Relaxed structures: Ta2CrS5Se

Sheets with different numbers of (001) layers were taken from layered Ta2CrS5Se, stacked as in the bulk. Indices refer to the conventional cell of the ordered crystal (Cm). Each sheet stands free in vacuum, and its atoms and in-plane lattice relaxed.

Ta2CrS5Se (Cm), spin-polarized, relaxed in rVV10:
{"group": "Cm", "cell": {"a": 5.78, "b": 9.96, "c": 6.465, "beta": 106.59}, "sites": [["Cr", "2a", 0.4997, 0.5, 0.9982], ["S", "2a", 0.0955, 0.5, 0.7577], ["S", "4b", 0.0766, 0.162, 0.7491], ["S", "4b", 0.235, 0.1617, 0.247], ["Se", "2a", 0.2598, 0.5, 0.2742], ["Ta", "4b", 0.4914, 0.1685, 0.998]]}

A sheet of Ta2CrS5Se (Cm), 1 layer, spin-polarized, relaxed in r2SCAN+D3(BJ):
9
Lattice="5.7164 -0.005 0 -2.8406 4.9606 0 0 0 16.2541" pbc="T T F"
Se 0.03 0.052 6.52
S 2.897 1.779 6.692
S 0.107 3.398 6.692
Ta 1.98 0.09 8.213
Ta -0.904 1.764 8.213
Cr 1.957 3.373 8.205
S 0.028 0.048 9.677
S 2.894 1.776 9.734
S 0.106 3.394 9.734

A sheet of Ta2CrS5Se (Cm), 1 layer, spin-polarized, relaxed in rVV10:
9
Lattice="5.7538 -0.0013 0 -2.8559 4.995 0 0 0 16.2541" pbc="T T F"
Se 0.021 0.036 6.488
S 2.91 1.809 6.673
S 0.127 3.424 6.673
Ta 1.993 0.095 8.216
Ta -0.907 1.777 8.216
Cr 1.97 3.395 8.205
S 0.017 0.03 9.696
S 2.906 1.809 9.756
S 0.129 3.42 9.756

A sheet of Ta2CrS5Se (Cm), 2 layers, spin-polarized, relaxed in r2SCAN+D3(BJ):
18
Lattice="5.713 -0.004 0 -2.8381 4.9582 0 0 0 22.4538" pbc="T T F"
Se 0.03 0.052 6.527
S 2.897 1.783 6.697
S 0.111 3.4 6.697
Ta 1.979 0.094 8.217
Ta -0.9 1.765 8.217
Cr 1.957 3.373 8.214
S 0.031 0.053 9.684
S 2.899 1.774 9.736
S 0.102 3.397 9.736
Se 1.984 3.419 12.724
S 1.974 0.187 12.883
S -0.817 1.807 12.883
Ta 3.888 0.171 14.404
Cr 1.034 1.781 14.401
Ta -1.78 3.46 14.404
S 1.971 0.187 15.928
S -0.815 1.804 15.928
S 1.981 3.414 15.874

A sheet of Ta2CrS5Se (Cm), 2 layers, spin-polarized, relaxed in rVV10:
18
Lattice="5.7552 -0.0005 0 -2.856 4.9966 0 0 0 22.4538" pbc="T T F"
Se 0.016 0.028 6.482
S 2.907 1.806 6.666
S 0.126 3.42 6.666
Ta 1.99 0.09 8.206
Ta -0.909 1.772 8.206
Cr 1.967 3.39 8.204
S 0.016 0.028 9.69
S 2.908 1.798 9.747
S 0.118 3.417 9.747
Se 1.997 3.442 12.705
S 1.986 0.212 12.876
S -0.802 1.83 12.876
Ta 3.923 0.185 14.421
Cr 1.045 1.802 14.411
Ta -1.786 3.498 14.421
S 1.992 3.433 15.905
S 1.982 0.216 15.964
S -0.796 1.827 15.964
